Relaxed point defects in ScY3O6 (Ia-3)

Each is one defect in a periodic cell, named by the atoms that it adds and removes. Nearby atoms may have rearranged, and its site needn't be the most stable one. Unless it was free, the lattice is the bulk crystal's, which may come from another functional.

O in place of one Y atom (O49Sc8Y23, charge -2, atomic moments summing to 0.9 μB), loosely relaxed in r2SCAN:
80
Lattice="0 0 -10.4211 0 10.4211 0 10.4211 0 0" pbc="T T T"
Sc 5.198 5.21 -10.4
Y 7.781 7.464 -10.41
Y 2.76 8.225 -10.361
O 3.955 1.433 -9.756
O 6.597 3.873 -9.464
O 1.41 6.604 -9.454
O 9.068 9.088 -9.472
O 4.542 8.915 -9.308
O 9.47 1.427 -9.128
O 0.934 3.827 -9.103
O 6.166 6.602 -9.08
O 6.599 0.966 -9.025
O 3.848 4.247 -8.994
O 9.079 6.171 -8.994
O 1.402 9.595 -8.868
Y 5.138 2.489 -8.202
Y 10.38 7.765 -8.129
O 2.091 8.885 -7.921
Y 8.202 0.004 -7.827
Y 2.218 5.209 -7.811
Y 7.389 5.22 -7.812
Y 0.008 2.589 -7.444
Y 5.14 7.954 -7.448
O 3.831 6.21 -6.663
O 1.204 0.999 -6.566
O 6.145 3.831 -6.568
O 9.074 4.262 -6.626
O 6.585 9.485 -6.649
O 0.883 6.56 -6.52
O 9.458 8.999 -6.546
O 4.409 1.502 -6.427
O 8.941 1.349 -6.197
O 1.421 3.868 -6.179
O 6.593 6.576 -6.182
O 3.958 9.001 -5.891
Sc 5.191 0.024 -5.253
Y 2.635 2.141 -5.317
Sc 5.167 5.23 -5.251
Sc 0.029 0.034 -5.238
Y 7.768 2.994 -5.236
Sc 10.413 5.191 -5.209
Y 2.577 7.493 -5.235
Y 7.806 8.189 -5.217
O 3.763 3.887 -4.278
O 6.645 1.371 -4.233
O 8.997 6.548 -4.228
O 1.401 9.098 -4.2
O 0.959 1.421 -3.854
O 9.419 3.79 -3.88
O 4.229 6.627 -3.887
O 6.232 8.997 -3.872
O 3.865 0.984 -3.753
O 6.516 4.297 -3.818
O 1.312 6.186 -3.785
O 9.099 9.446 -3.777
Y 5.196 2.622 -2.996
Y 10.419 7.832 -2.943
Y 2.24 0.012 -2.597
Y 7.454 0.021 -2.649
Y 2.973 5.226 -2.632
Y 8.16 5.222 -2.612
Y 0.009 2.646 -2.266
Y 5.223 7.832 -2.274
O 3.886 9.441 -1.482
O 9.105 0.981 -1.435
O 6.249 1.476 -1.386
O 4.242 3.835 -1.357
O 1.323 4.274 -1.433
O 6.532 6.172 -1.406
O 9.431 6.644 -1.321
O 0.976 9.025 -1.227
O 1.374 1.353 -0.962
O 9.004 3.903 -0.973
O 3.784 6.564 -0.96
O 6.705 9.087 -1.043
Sc 10.337 0.087 -0.101
Sc 5.227 0.025 -0.008
Y 7.79 2.28 -0.012
Y 2.617 2.973 -0.002
Sc 0.002 5.237 -0.002

O in place of one Y atom (O49Sc8Y23, charge -4, atomic moments summing to 0.9 μB), loosely relaxed in r2SCAN:
80
Lattice="0 0 -10.4211 0 10.4211 0 10.4211 0 0" pbc="T T T"
Sc 5.167 5.251 -10.4
Y 7.749 7.484 -10.404
Sc 0.049 10.411 -10.417
Y 2.724 8.299 -10.197
O 3.97 1.512 -9.763
O 1.286 6.558 -9.647
O 6.595 3.9 -9.454
O 8.953 9.1 -9.465
O 4.605 9.042 -9.263
O 9.462 1.45 -9.106
O 0.909 3.843 -9.12
O 6.126 6.622 -9.069
O 1.228 9.473 -9.097
O 6.587 1.028 -9.001
O 3.822 4.296 -9.006
O 9.038 6.193 -9.016
Y 5.134 2.545 -8.197
Y 0.034 7.875 -8.221
Y 2.174 5.32 -7.89
Y 8.188 0.028 -7.836
Y 7.386 5.25 -7.804
O 2.876 7.544 -7.796
Y 0.022 2.602 -7.455
Y 5.081 7.974 -7.45
O 1.224 1.036 -6.55
O 9.061 4.248 -6.643
O 9.46 9.036 -6.565
O 6.58 9.527 -6.637
O 6.162 3.843 -6.547
O 3.837 6.002 -6.532
O 0.732 6.564 -6.537
O 4.407 1.528 -6.419
O 8.947 1.366 -6.191
O 1.425 3.904 -6.198
O 6.575 6.597 -6.173
O 4.049 8.975 -5.72
Sc 0.038 0.049 -5.264
Y 2.635 2.187 -5.306
Y 2.559 7.5 -5.33
Sc 5.22 0.044 -5.235
Y 7.776 2.992 -5.235
Sc 5.189 5.23 -5.18
Sc 10.408 5.202 -5.241
Y 7.804 8.214 -5.231
O 1.395 9.101 -4.277
O 6.662 1.388 -4.198
O 3.76 3.898 -4.231
O 8.969 6.553 -4.246
O 0.961 1.431 -3.858
O 9.402 3.788 -3.879
O 4.232 6.64 -3.856
O 6.515 4.283 -3.793
O 1.312 6.199 -3.827
O 6.27 9.008 -3.841
O 9.107 9.469 -3.805
O 3.866 1.012 -3.743
Y 5.187 2.626 -2.965
Y 10.419 7.843 -2.98
Y 2.229 0 -2.608
Y 7.491 0.033 -2.619
Y 8.15 5.243 -2.616
Y 2.955 5.271 -2.614
Y 10.411 2.617 -2.258
Y 5.184 7.879 -2.25
O 1.299 4.27 -1.462
O 9.107 1.003 -1.425
O 6.258 1.5 -1.374
O 4.229 3.864 -1.351
O 6.503 6.192 -1.414
O 9.381 6.674 -1.355
O 0.957 9.027 -1.369
O 3.866 9.487 -1.432
O 1.41 1.361 -0.982
O 8.964 3.91 -1.001
O 6.681 9.114 -1.039
O 3.775 6.592 -0.927
Sc 5.223 0.087 -0.01
Y 7.821 2.279 0
Y 2.59 3.001 -0.014
Sc 10.373 5.261 -0.019

O in place of one Sc atom (O49Sc7Y24, charge +1, atomic moments summing to 1.7 μB), loosely relaxed in r2SCAN:
80
Lattice="0 0 -10.4211 0 10.4211 0 10.4211 0 0" pbc="T T T"
Sc 5.185 0.008 -10.414
Sc 5.2 5.216 -10.414
Y 2.628 8.146 -10.366
O 9.84 10.389 -9.902
O 6.635 3.892 -9.459
O 3.796 1.35 -9.444
O 1.409 6.477 -9.434
O 9.031 9.316 -9.444
O 9.482 1.135 -9.2
O 0.904 3.737 -9.092
O 6.17 6.639 -9.092
O 4.33 9.041 -9.075
O 6.585 1.016 -8.999
O 3.889 4.27 -8.99
O 9.048 6.299 -8.99
O 1.49 9.194 -8.764
Y 5.203 2.632 -8.165
Y 0.041 7.773 -8.083
Y 2.994 0 -7.801
Y 2.23 5.176 -7.809
Y 7.443 5.228 -7.81
Y 7.999 0.032 -7.615
Y 0.031 2.622 -7.412
Y 5.166 7.78 -7.439
O 1.302 0.96 -6.66
O 9.081 4.235 -6.649
O 3.848 6.144 -6.613
O 9.35 8.996 -6.573
O 6.467 9.417 -6.587
O 4.25 1.427 -6.525
O 6.166 3.805 -6.529
O 0.945 6.577 -6.525
O 8.957 1.368 -6.227
O 1.387 3.836 -6.186
O 6.588 6.524 -6.166
O 3.776 9.077 -6.157
Y 2.588 2.218 -5.204
Y 7.788 2.99 -5.185
Sc 5.182 5.198 -5.194
Sc 10.399 5.191 -5.199
Y 2.591 7.433 -5.215
Y 7.761 8.134 -5.18
Sc 5.151 10.404 -5.182
Sc 10.413 10.399 -5.204
O 1.35 9.077 -4.353
O 6.574 1.332 -4.288
O 8.972 6.504 -4.269
O 3.748 3.878 -4.239
O 0.903 1.387 -3.945
O 9.456 3.809 -3.889
O 4.234 6.636 -3.865
O 6.138 8.99 -3.874
O 3.849 0.925 -3.813
O 6.514 4.243 -3.766
O 1.31 6.134 -3.828
O 9.06 9.439 -3.81
Y 5.151 2.599 -2.977
Y 10.409 7.786 -3.017
Y 7.42 0.019 -2.65
Y 2.958 5.246 -2.585
Y 8.175 5.2 -2.602
Y 2.236 10.374 -2.612
Y 0.027 2.625 -2.267
Y 5.202 7.823 -2.227
O 8.898 1.264 -1.685
O 1.266 8.696 -1.521
O 1.315 4.342 -1.373
O 6.559 6.196 -1.41
O 3.927 9.482 -1.394
O 6.095 1.425 -1.331
O 1.673 1.513 -1.261
O 4.261 3.834 -1.329
O 9.433 6.662 -1.332
O 8.999 3.934 -0.914
O 3.833 6.541 -0.927
O 6.67 9.121 -0.938
Y 7.73 2.268 -0.112
Y 2.621 2.997 -0.008
Sc 0.001 5.234 0
Y 7.769 7.426 -0.046

O in place of one Sc atom (O49Sc7Y24, charge -1), loosely relaxed in r2SCAN:
80
Lattice="0 0 -10.4211 0 10.4211 0 10.4211 0 0" pbc="T T T"
Sc 5.195 0.01 -10.412
Sc 5.203 5.211 -10.414
Y 2.608 8.163 -10.366
O 9.373 0.052 -10.076
O 6.644 3.873 -9.471
O 3.794 1.352 -9.435
O 1.405 6.469 -9.433
O 8.948 9.237 -9.341
O 9.442 1.205 -9.139
O 0.916 3.729 -9.086
O 6.168 6.62 -9.084
O 4.374 9.042 -9.069
O 6.572 1.006 -8.989
O 3.896 4.267 -8.993
O 9.043 6.292 -8.972
O 1.545 9.149 -8.712
Y 5.21 2.613 -8.18
Y 0.045 7.814 -8.098
Y 2.225 5.174 -7.827
Y 7.448 5.21 -7.821
Y 2.995 10.405 -7.809
Y 8.032 0.032 -7.633
Y 0.028 2.588 -7.432
Y 5.182 7.786 -7.437
O 1.32 0.963 -6.655
O 9.08 4.221 -6.653
O 3.859 6.137 -6.619
O 6.487 9.417 -6.583
O 4.262 1.426 -6.52
O 6.174 3.794 -6.524
O 0.95 6.576 -6.533
O 9.356 8.986 -6.532
O 8.967 1.365 -6.195
O 1.388 3.826 -6.196
O 6.603 6.513 -6.164
O 3.794 9.067 -6.152
Y 2.585 2.202 -5.204
Y 7.808 2.987 -5.166
Sc 5.191 5.193 -5.195
Sc 10.402 5.197 -5.205
Y 2.59 7.43 -5.225
Y 7.782 8.135 -5.169
Sc 0.003 10.394 -5.191
Sc 5.153 10.403 -5.183
O 1.353 9.068 -4.375
O 6.566 1.333 -4.3
O 8.979 6.499 -4.265
O 3.752 3.877 -4.239
O 0.911 1.373 -3.955
O 9.477 3.832 -3.895
O 4.245 6.639 -3.866
O 6.137 8.988 -3.879
O 3.854 0.916 -3.812
O 6.521 4.24 -3.759
O 1.321 6.128 -3.836
O 9.065 9.427 -3.782
Y 5.146 2.585 -2.974
Y 0.012 7.79 -2.988
Y 7.425 0.03 -2.65
Y 8.191 5.2 -2.577
Y 2.967 5.258 -2.575
Y 2.23 10.361 -2.582
Y 0.068 2.639 -2.277
Y 5.203 7.845 -2.212
O 8.83 1.406 -1.854
O 1.291 8.666 -1.539
O 1.328 4.392 -1.361
O 6.556 6.193 -1.405
O 3.947 9.491 -1.374
O 6.084 1.422 -1.326
O 1.704 1.542 -1.292
O 4.266 3.835 -1.334
O 9.413 6.666 -1.328
O 6.684 9.111 -0.958
O 9.021 3.95 -0.889
O 3.842 6.543 -0.918
Y 7.784 2.231 -0.113
Y 2.611 2.977 -0.025
Sc 0.004 5.243 -0.003
Y 7.779 7.444 -0.022

O in place of one Sc atom (O49Sc7Y24, charge -3), loosely relaxed in r2SCAN:
80
Lattice="0 0 -10.4211 0 10.4211 0 10.4211 0 0" pbc="T T T"
Y 2.599 8.178 -10.376
O 3.768 1.344 -9.452
O 6.602 3.876 -9.51
O 1.404 6.49 -9.478
O 8.941 9.113 -9.408
O 1.002 3.778 -9.103
O 9.099 6.045 -9.098
O 6.082 6.536 -9.123
O 4.353 9.046 -9.099
O 6.495 0.961 -9.031
O 3.893 4.252 -9.013
O 9.152 1.748 -8.902
O 1.52 9.127 -8.691
O 7.948 8.399 -8.489
Y 5.214 2.599 -8.215
Y 10.37 7.79 -8.147
Y 2.255 5.225 -7.855
Y 7.452 5.201 -7.871
Y 8.167 0.127 -7.781
Y 2.979 10.408 -7.819
Y 10.409 2.652 -7.457
Y 5.329 7.902 -7.494
O 1.353 1.026 -6.68
O 3.925 6.216 -6.681
O 6.187 3.809 -6.563
O 9.089 4.307 -6.613
O 0.958 6.616 -6.567
O 4.266 1.452 -6.539
O 9.54 9.099 -6.499
O 6.547 9.601 -6.527
O 1.447 3.925 -6.179
O 6.67 6.577 -6.205
O 3.86 9.1 -6.184
O 9.03 1.385 -6.08
Y 2.617 7.479 -5.287
Sc 0.036 0.038 -5.224
Sc 5.214 0.031 -5.203
Y 2.607 2.258 -5.23
Y 7.837 3.011 -5.19
Sc 0.016 5.233 -5.229
Sc 5.224 5.255 -5.248
Y 7.86 8.246 -5.239
O 1.428 9.109 -4.365
O 6.609 1.376 -4.263
O 3.804 3.924 -4.284
O 9.012 6.561 -4.302
O 0.979 1.434 -3.951
O 9.5 3.847 -3.903
O 1.358 6.186 -3.859
O 4.259 6.668 -3.917
O 6.181 9.004 -3.89
O 3.88 0.98 -3.817
O 6.545 4.284 -3.807
O 9.101 9.466 -3.783
Y 5.187 2.618 -2.989
Y 0.04 7.837 -3.007
Y 7.452 0.038 -2.621
Y 8.217 5.236 -2.631
Y 2.978 5.267 -2.619
Y 2.262 10.394 -2.602
Y 0.051 2.606 -2.272
Y 5.216 7.849 -2.245
O 8.914 1.274 -1.714
O 6.535 6.163 -1.455
O 1.283 8.724 -1.533
O 6.083 1.412 -1.356
O 4.249 3.83 -1.372
O 1.353 4.349 -1.435
O 9.441 6.679 -1.379
O 3.951 9.484 -1.412
O 1.684 1.516 -1.264
O 9.027 3.955 -0.99
O 3.819 6.555 -0.966
O 6.673 9.082 -0.987
Y 7.838 2.266 -0.065
Sc 5.215 0.018 -0.014
Y 2.611 2.98 -0.047
Sc 0.016 5.221 -0.036
Sc 5.194 5.199 -0.017
Y 7.769 7.393 -0.039

O in place of one Sc atom (O49Sc7Y24, charge +2, atomic moments summing to 2.6 μB), loosely relaxed in r2SCAN:
80
Lattice="0 0 -10.4211 0 10.4211 0 10.4211 0 0" pbc="T T T"
Sc 5.193 0.016 -10.405
Y 2.631 3.024 -10.419
Sc 0 5.233 -10.41
Sc 5.206 5.218 -10.413
Y 2.652 8.13 -10.316
O 9.822 10.402 -9.925
O 3.773 1.348 -9.46
O 6.627 3.892 -9.453
O 9.044 9.346 -9.47
O 1.414 6.471 -9.431
O 9.492 1.123 -9.214
O 0.902 3.735 -9.093
O 6.172 6.641 -9.092
O 4.329 9.046 -9.071
O 6.577 1.016 -9.002
O 3.881 4.266 -8.996
O 9.057 6.304 -8.993
O 1.469 9.219 -8.778
Y 5.194 2.639 -8.168
Y 0.05 7.776 -8.088
Y 2.231 5.17 -7.803
Y 7.449 5.23 -7.812
Y 2.979 10.41 -7.794
Y 7.992 0.034 -7.61
Y 0.039 2.621 -7.404
Y 5.174 7.777 -7.44
O 9.081 4.225 -6.651
O 1.297 0.952 -6.613
O 3.847 6.143 -6.619
O 9.356 9.004 -6.571
O 6.47 9.417 -6.586
O 4.246 1.423 -6.53
O 6.163 3.804 -6.535
O 0.949 6.577 -6.526
O 8.963 1.36 -6.218
O 1.388 3.837 -6.181
O 6.588 6.522 -6.167
O 3.776 9.073 -6.154
Y 2.615 2.238 -5.211
Y 7.777 2.987 -5.189
Sc 5.183 5.2 -5.199
Sc 10.4 5.189 -5.209
Y 2.599 7.424 -5.215
Y 7.755 8.131 -5.185
Sc 5.165 10.396 -5.183
Sc 10.387 10.387 -5.209
O 6.575 1.329 -4.286
O 8.97 6.506 -4.269
O 1.354 9.073 -4.328
O 3.757 3.88 -4.235
O 0.941 1.407 -3.904
O 9.448 3.806 -3.891
O 4.236 6.633 -3.864
O 6.144 8.992 -3.869
O 3.856 0.93 -3.811
O 6.516 4.247 -3.768
O 1.309 6.131 -3.831
O 9.062 9.435 -3.816
Y 5.164 2.608 -2.969
Y 10.395 7.766 -3.043
Y 2.269 10.338 -2.674
Y 7.424 0.023 -2.64
Y 2.958 5.244 -2.588
Y 8.16 5.207 -2.609
Y 10.399 2.656 -2.263
Y 5.203 7.812 -2.233
O 8.911 1.249 -1.657
O 1.255 8.696 -1.491
O 1.318 4.31 -1.378
O 6.563 6.204 -1.409
O 3.889 9.467 -1.404
O 6.092 1.422 -1.331
O 1.682 1.491 -1.297
O 4.26 3.837 -1.327
O 9.453 6.684 -1.33
O 8.988 3.954 -0.926
O 3.834 6.542 -0.928
O 6.65 9.121 -0.934
Y 7.719 2.278 -0.116
Y 7.766 7.435 -0.039

O in place of one Sc atom (O49Sc7Y24, charge -2, atomic moments summing to 0.9 μB), loosely relaxed in r2SCAN:
80
Lattice="0 0 -10.4211 0 10.4211 0 10.4211 0 0" pbc="T T T"
Y 2.605 8.17 -10.401
O 3.761 1.342 -9.457
O 6.599 3.88 -9.511
O 1.408 6.506 -9.462
O 8.973 9.134 -9.434
O 1.001 3.788 -9.104
O 9.097 6.064 -9.085
O 6.101 6.55 -9.122
O 4.321 9.042 -9.094
O 6.491 0.963 -9.03
O 3.895 4.257 -9.016
O 9.144 1.768 -8.892
O 1.494 9.139 -8.701
O 7.97 8.476 -8.541
Y 5.209 2.605 -8.214
Y 10.362 7.76 -8.136
Y 7.45 5.192 -7.865
Y 2.997 0 -7.809
Y 8.161 0.155 -7.768
Y 2.265 5.216 -7.843
Y 10.412 2.666 -7.452
Y 5.311 7.885 -7.486
O 1.344 1.006 -6.674
O 3.922 6.214 -6.676
O 6.185 3.803 -6.562
O 9.09 4.309 -6.608
O 0.963 6.618 -6.564
O 4.264 1.452 -6.545
O 9.516 9.084 -6.504
O 6.544 9.582 -6.539
O 1.452 3.921 -6.175
O 6.669 6.571 -6.208
O 3.854 9.1 -6.183
O 9.038 1.383 -6.073
Y 2.623 7.473 -5.271
Sc 0.027 0.032 -5.219
Sc 5.219 0.027 -5.203
Y 2.622 2.262 -5.235
Y 7.834 3.01 -5.188
Sc 0.015 5.233 -5.222
Sc 5.227 5.245 -5.242
Y 7.84 8.234 -5.23
O 1.421 9.104 -4.365
O 6.61 1.371 -4.264
O 3.806 3.917 -4.28
O 9.009 6.559 -4.296
O 0.986 1.428 -3.951
O 9.501 3.845 -3.901
O 1.357 6.183 -3.854
O 4.265 6.661 -3.913
O 6.175 9.004 -3.889
O 3.885 0.979 -3.822
O 6.545 4.283 -3.808
O 9.101 9.468 -3.787
Y 5.192 2.618 -2.988
Y 0.039 7.83 -3.008
Y 7.447 0.034 -2.624
Y 8.214 5.233 -2.633
Y 2.979 5.263 -2.622
Y 2.277 10.378 -2.622
Y 0.041 2.62 -2.277
Y 5.216 7.841 -2.248
O 8.913 1.278 -1.717
O 6.536 6.163 -1.46
O 1.275 8.737 -1.529
O 6.089 1.406 -1.352
O 4.252 3.83 -1.369
O 1.354 4.347 -1.428
O 9.45 6.668 -1.377
O 3.953 9.478 -1.412
O 1.696 1.52 -1.292
O 9.028 3.954 -0.984
O 3.817 6.553 -0.965
O 6.675 9.081 -0.978
Y 7.832 2.273 -0.063
Y 7.775 7.378 -0.054
Sc 5.218 0.015 -0.015
Y 2.616 2.992 -0.042
Sc 0.012 5.216 -0.034
Sc 5.198 5.201 -0.017

O in place of one Sc atom (O49Sc7Y24, charge -4, atomic moments summing to 0.8 μB), relaxed in r2SCAN:
80
Lattice="0 0 -10.4211 0 10.4211 0 10.4211 0 0" pbc="T T T"
Y 2.621 8.175 -10.375
Y 7.762 7.445 -10.321
O 3.784 1.349 -9.46
O 6.63 3.894 -9.492
O 1.411 6.481 -9.508
O 9.022 9.079 -9.464
O 6.516 0.951 -9.058
O 0.999 3.77 -9.121
O 9.117 5.967 -9.139
O 5.965 6.514 -9.134
O 4.387 9.064 -9.098
O 3.891 4.224 -9.011
O 9.177 1.697 -8.933
O 1.574 9.09 -8.661
Y 5.248 2.606 -8.212
Y 10.351 7.786 -8.178
O 7.8 7.929 -7.981
Y 8.207 0.011 -7.874
Y 2.252 5.223 -7.87
Y 7.449 5.32 -7.835
Y 3 10.415 -7.816
Y 10.387 2.656 -7.477
Y 5.385 7.926 -7.491
O 1.362 1.05 -6.701
O 3.898 6.218 -6.684
O 6.183 3.842 -6.566
O 9.073 4.329 -6.622
O 0.948 6.607 -6.575
O 4.268 1.479 -6.539
O 9.629 9.144 -6.524
O 6.55 9.723 -6.523
O 1.435 3.926 -6.19
O 3.879 9.113 -6.177
O 9.023 1.392 -6.116
O 6.574 6.558 -6.065
Y 7.886 8.253 -5.358
Y 2.608 7.493 -5.302
Sc 5.226 0.046 -5.194
Sc 0.032 0.067 -5.241
Y 2.606 2.27 -5.24
Y 7.825 3.016 -5.21
Sc 0.009 5.241 -5.237
Sc 5.191 5.264 -5.239
O 1.429 9.126 -4.366
O 3.774 3.923 -4.265
O 9.013 6.583 -4.326
O 6.613 1.391 -4.247
O 0.987 1.454 -3.959
O 9.485 3.86 -3.914
O 1.345 6.2 -3.862
O 4.228 6.685 -3.908
O 6.196 8.999 -3.909
O 3.876 0.996 -3.811
O 6.535 4.284 -3.795
O 9.098 9.478 -3.831
Y 5.185 2.626 -2.989
Y 0.025 7.856 -3.012
Y 7.459 0.027 -2.637
Y 2.966 5.279 -2.62
Y 8.202 5.276 -2.628
Y 2.267 10.394 -2.609
Y 0.048 2.614 -2.288
Y 5.241 7.843 -2.247
O 8.914 1.276 -1.73
O 1.354 4.335 -1.459
O 1.305 8.711 -1.542
O 6.094 1.423 -1.362
O 4.235 3.823 -1.378
O 6.546 6.18 -1.426
O 9.419 6.712 -1.372
O 3.963 9.485 -1.424
O 1.673 1.505 -1.265
O 9.025 3.958 -1.026
O 3.822 6.555 -0.979
O 6.677 9.092 -0.975
Y 7.851 2.277 -0.068
Sc 0.011 5.227 -0.069
Sc 5.225 0.029 -0.026
Y 2.606 2.973 -0.049
Sc 5.202 5.188 -0.026

Y in place of one O atom (O47Sc8Y25, charge +1, atomic moments summing to 1.3 μB), relaxed in r2SCAN:
80
Lattice="0 0 -10.4211 0 10.4211 0 10.4211 0 0" pbc="T T T"
Y 7.797 2.221 -10.361
Y 2.651 2.987 -10.414
Sc 0.009 5.28 -10.411
Y 7.779 7.442 -10.413
O 6.528 3.891 -9.583
O 3.795 1.331 -9.458
O 8.983 9.056 -9.457
O 1.432 6.57 -9.436
O 9.511 1.289 -9.133
O 0.996 3.847 -9.108
O 6.165 6.601 -9.095
O 4.238 9.015 -9.087
O 6.54 0.878 -9.044
O 3.864 4.254 -8.997
O 9.088 6.158 -8.97
O 1.327 9.459 -8.967
Y 5.252 2.586 -8.265
Y 10.405 7.817 -8.229
Y 7.45 5.134 -7.879
Y 2.96 0.011 -7.815
Y 10.222 2.731 -7.785
Y 2.285 5.247 -7.825
Y 8.16 10.408 -7.805
Y 5.225 7.813 -7.48
O 4.43 1.33 -6.616
O 6.023 3.85 -6.578
O 3.879 6.218 -6.622
O 9.382 8.895 -6.576
O 6.557 9.42 -6.616
O 0.994 6.72 -6.547
O 1.365 1.081 -6.435
O 9.136 4.257 -6.42
O 6.65 6.512 -6.209
O 3.799 9.1 -6.187
O 9.057 1.31 -6.107
O 1.449 3.927 -6.136
Y 3.016 2.335 -5.337
Y 7.564 2.958 -5.299
Sc 0.01 5.506 -5.292
Sc 10.403 10.097 -5.263
Sc 5.228 5.286 -5.209
Y 2.669 7.495 -5.185
Y 7.766 8.111 -5.195
Sc 5.251 10.356 -5.208
Y 0.151 2.54 -5.005
O 3.914 3.937 -4.26
O 6.61 1.308 -4.246
O 9.001 6.494 -4.205
O 1.444 9.111 -4.203
O 4.241 6.647 -3.875
O 6.183 8.981 -3.874
O 3.924 0.959 -3.839
O 6.546 4.255 -3.81
O 1.322 6.212 -3.816
O 9.088 9.346 -3.801
O 9.297 3.553 -3.686
Y 5.235 2.606 -2.913
Y 0.011 7.803 -2.897
Y 7.487 0 -2.608
Y 2.27 0.065 -2.605
Y 2.932 5.168 -2.635
Y 8.158 5.164 -2.555
Y 5.195 7.817 -2.234
Y -0.001 2.613 -1.919
O 6.523 6.169 -1.43
O 3.875 9.486 -1.432
O 9.078 0.911 -1.349
O 6.184 1.406 -1.33
O 4.233 3.801 -1.34
O 1.324 4.332 -1.324
O 9.436 6.633 -1.306
O 0.991 9 -1.329
O 3.755 6.549 -0.993
O 6.624 9.08 -0.976
O 1.433 1.301 -0.882
O 8.993 3.914 -0.834
Sc 5.18 5.228 -0.022
Y 2.621 8.195 -0.006
Sc 10.414 10.341 -0.006
Sc 5.219 10.405 -0.017

Y in place of one O atom (O47Sc8Y25, charge +3), loosely relaxed in r2SCAN:
80
Lattice="0 0 -10.4211 0 10.4211 0 10.4211 0 0" pbc="T T T"
Y 7.789 7.451 -10.41
Y 2.622 8.199 -10.417
O 3.785 1.333 -9.452
O 6.63 3.877 -9.463
O 1.435 6.57 -9.441
O 8.989 9.079 -9.447
O 9.39 1.379 -9.126
O 1.028 3.847 -9.134
O 6.177 6.617 -9.082
O 4.234 9.015 -9.081
O 6.541 0.934 -9.011
O 3.882 4.267 -9
O 9.1 6.154 -8.98
O 1.31 9.492 -8.974
Y 5.223 2.605 -8.255
Y 10.417 7.809 -8.235
Y 10.377 2.661 -7.813
Y 7.443 5.202 -7.833
Y 2.286 5.258 -7.828
Y 2.972 10.416 -7.823
Y 8.137 10.378 -7.826
Y 5.206 7.813 -7.472
O 4.415 1.339 -6.6
O 6.064 3.822 -6.568
O 9.105 4.092 -6.608
O 3.876 6.194 -6.606
O 9.4 8.89 -6.562
O 6.551 9.414 -6.614
O 1.345 1.095 -6.488
O 0.979 6.696 -6.538
O 6.626 6.511 -6.184
O 3.792 9.097 -6.177
O 9.045 1.283 -6.067
O 1.414 3.901 -6.106
Y 3.007 2.29 -5.319
Y 7.553 2.969 -5.262
Sc 0.012 5.49 -5.251
Sc 10.396 10.035 -5.28
Sc 5.202 5.279 -5.195
Y 2.668 7.481 -5.184
Y 7.745 8.112 -5.184
Sc 5.248 10.344 -5.201
Y 0.134 2.486 -5.075
O 6.604 1.307 -4.24
O 3.871 3.92 -4.241
O 9.002 6.505 -4.226
O 1.432 9.104 -4.214
O 4.248 6.644 -3.865
O 6.179 8.981 -3.866
O 3.901 0.965 -3.822
O 9.414 3.672 -3.773
O 6.552 4.241 -3.786
O 1.313 6.198 -3.817
O 9.104 9.377 -3.823
Y 5.223 2.601 -2.909
Y 0.009 7.805 -2.894
Y 2.259 0.056 -2.59
Y 2.964 5.207 -2.604
Y 8.158 5.192 -2.554
Y 7.468 10.405 -2.608
Y 5.202 7.822 -2.217
Y 10.417 2.637 -1.936
O 9.079 0.937 -1.386
O 1.336 4.314 -1.363
O 6.536 6.173 -1.411
O 3.863 9.488 -1.425
O 6.156 1.382 -1.335
O 4.27 3.819 -1.331
O 9.447 6.637 -1.309
O 0.974 9.02 -1.321
O 3.785 6.55 -0.959
O 6.622 9.088 -0.958
O 1.424 1.325 -0.898
O 8.986 3.911 -0.858
Y 7.736 2.212 -0.018
Y 2.68 2.994 -0.017
Sc 5.208 5.241 -0.002
Sc 0.016 5.3 -0.007
Sc 5.204 10.397 -0.003
Sc 10.408 10.356 -0.017

Y in place of one O atom (O47Sc8Y25, charge +5), loosely relaxed in r2SCAN:
80
Lattice="0 0 -10.4211 0 10.4211 0 10.4211 0 0" pbc="T T T"
Sc 5.217 5.239 -10.408
Sc 0.031 5.33 -10.414
Y 7.796 7.434 -10.401
Y 2.642 8.181 -10.387
Sc 5.223 10.382 -10.415
O 3.765 1.32 -9.465
O 6.646 3.868 -9.454
O 9.009 9.077 -9.479
O 1.448 6.57 -9.435
O 9.398 1.361 -9.164
O 1.042 3.829 -9.154
O 6.2 6.592 -9.059
O 4.24 9.013 -9.063
O 6.541 0.916 -9.029
O 3.878 4.254 -8.999
O 9.119 6.136 -8.951
O 1.301 9.543 -8.96
Y 5.231 2.601 -8.297
Y 0.004 7.807 -8.253
Y 10.406 2.621 -7.875
Y 8.117 10.354 -7.859
Y 7.455 5.185 -7.824
Y 2.299 5.27 -7.838
Y 2.999 10.396 -7.82
Y 5.211 7.788 -7.469
O 4.471 1.315 -6.651
O 6.016 3.813 -6.563
O 3.871 6.197 -6.593
O 9.359 8.833 -6.6
O 6.543 9.416 -6.606
O 9.16 3.967 -6.511
O 0.992 6.727 -6.539
O 1.377 1.086 -6.249
O 6.636 6.496 -6.183
O 3.804 9.1 -6.173
O 9.058 1.223 -6.083
O 1.419 3.905 -6.102
Y 3.135 2.426 -5.482
Sc 10.36 9.977 -5.39
Y 7.466 2.919 -5.269
Sc 0.053 5.546 -5.252
Y 0.051 2.547 -5.15
Sc 5.201 5.312 -5.175
Y 2.675 7.511 -5.177
Y 7.727 8.097 -5.175
Sc 5.255 10.311 -5.245
O 6.505 1.296 -4.236
O 3.846 3.987 -4.218
O 9.005 6.494 -4.217
O 1.408 9.163 -4.21
O 4.252 6.683 -3.857
O 6.162 8.986 -3.871
O 9.11 9.436 -3.864
O 3.669 1.157 -3.83
O 6.562 4.224 -3.79
O 1.312 6.237 -3.813
O 9.447 3.558 -3.659
Y 5.169 2.628 -2.896
Y 10.412 7.833 -2.889
Y 2.973 5.271 -2.575
Y 7.434 10.408 -2.614
Y 8.151 5.192 -2.546
Y 2.361 10.366 -2.536
Y 5.244 7.795 -2.204
Y 10.34 2.716 -1.822
O 9.076 0.941 -1.426
O 1.335 4.334 -1.383
O 6.555 6.152 -1.4
O 3.903 9.446 -1.416
O 6.12 1.377 -1.342
O 4.267 3.851 -1.322
O 9.45 6.633 -1.307
O 0.995 8.992 -1.298
O 1.457 1.345 -1.086
O 6.643 9.085 -0.951
O 3.815 6.563 -0.927
O 8.982 3.929 -0.772
Y 7.703 2.195 -0.027
Y 2.695 2.989 -0.049
Sc 10.392 10.326 -0.043
